Computed properties of NaCuCoTeSe (P3m1)

NaCuCoTeSe was built from NaCuMnTe2 (P3m1; itself a constructed crystal) by making a 3 + 3 superlattice of Te and Se (0001) planes, then replacing Mn by Co.

How was it computed?
We optimised the atoms and lattice with plane-wave PBEsol in Quantum ESPRESSO, keeping the symmetry. For comparison we relaxed it with the machine-learned potential PET-OMat-S.

Computing times, on virtual CPUs of a shared AMD EPYC server
Method | k-points | One run
PBEsol (Quantum ESPRESSO) | 10×10×2 | 5.3 min on 16 CPUs
r2SCAN (VASP) | 10×10×2 | not given
PET-OMat-S | n/a | under 1 s on 1 CPU
One run is the wall time to compute the 15-atom cell from scratch, at fixed geometry with those k-points, plus any analysis of its bands, orbitals and charges, which differs between methods.

Bulk NaCuCoTeSe was computed with parallel spins. At its relaxed geometry under PBEsol, one antiparallel start ends within 15 meV per magnetic atom, so the true order is left open.

Where are the atoms?
The crystal is trigonal (P3m1). Its primitive cell in fractional coordinates:
a, b, c = 3.926, 3.926, 22.811 Å; α, β, γ = 90°, 90°, 120°
Na 0 0 0.3368
Na 0 0 0.64
Na 0 0 0.0021
Co 0.6667 0.3333 0.2165
Co 0.6667 0.3333 0.5248
Co 0.6667 0.3333 0.8527
Cu 0.3333 0.6667 0.1493
Cu 0.3333 0.6667 0.4526
Cu 0.3333 0.6667 0.7915
Se 0.3333 0.6667 0.2515
Se 0.3333 0.6667 0.5581
Se 0.6667 0.3333 0.4192
Te 0.3333 0.6667 0.9037
Te 0.6667 0.3333 0.0995
Te 0.6667 0.3333 0.7407

What does the calculation predict?
Method | Formation energy (eV/atom) | Spin moment per atom (μB) | Volume per atom (Å³) | Bulk modulus (GPa)
PBEsol | −0.235 | 0.39 | 20.30 | n/a
PET-OMat-S | −0.301 | n/a | 21.65 | 36

It has no band gap in PBEsol, and the states at the Fermi level are mainly Co d. PBEsol+DMFT in the program w2dynamics has no result, as it moved more charge than its fixed density allows.

What is known of its stability?
At 0 K, PET-OMat-S finds no imaginary vibration in a supercell of 60 atoms.